Relaxed point defects in Gd3Te4 (C2/m)

Each is one defect in a periodic cell, named by the atoms that it adds and removes. Nearby atoms may have rearranged, and its site needn't be the most stable one. Unless it was free, the lattice is the bulk crystal's, which may come from another functional.

One interstitial H atom (Gd18HTe24), relaxed in r2SCAN with the lattice free:
43
Lattice="-5.8839 -6.5711 -7.4408 5.884 -6.5712 7.4407 -14.5927 26.2846 0.1689" pbc="T T T"
Te -15.158 10.95 -6.328
Gd -9.827 2.168 -5.561
Gd -16.828 17.521 -5.333
Te -4.543 -6.607 -4.677
Te -11.931 8.714 -4.559
Gd -6.554 0.01 -3.68
Gd -13.983 15.607 -3.671
Gd -13.845 10.95 -3.521
Te -8.538 2.194 -2.693
Te -8.538 6.564 -2.692
Te -15.842 21.864 -2.623
Te -15.921 17.521 -2.201
Gd -3.328 -6.56 -1.784
Gd -3.253 -2.192 -1.796
Gd -10.597 8.756 -1.721
Gd -10.597 13.145 -1.721
Te -5.288 -0.04 -0.888
Te -5.328 4.379 -0.871
Te -12.576 15.346 -0.848
Te -12.576 19.697 -0.848
Te -12.515 10.95 -0.734
Te -1.997 -6.599 1.003
Te -1.949 -2.192 0.976
Te -1.997 2.215 1.003
Te -9.216 8.627 0.97
Te -9.216 13.274 0.97
Gd -3.943 0.019 1.879
Gd -4.034 4.379 1.91
Gd -11.286 15.323 1.95
Gd -11.286 19.719 1.95
Te 1.301 -8.763 2.773
Te 1.341 -4.348 2.764
H -8.821 10.95 2.821
Te -5.86 10.95 2.848
Te -6.047 6.615 2.882
Gd -0.663 -2.192 3.758
Gd -0.67 2.177 3.761
Gd -8.099 12.865 3.769
Te -2.668 4.379 4.745
Te -9.958 19.749 4.818
Gd 2.556 -4.395 5.657
Gd -4.672 10.95 5.754
Te 0.596 2.227 6.553
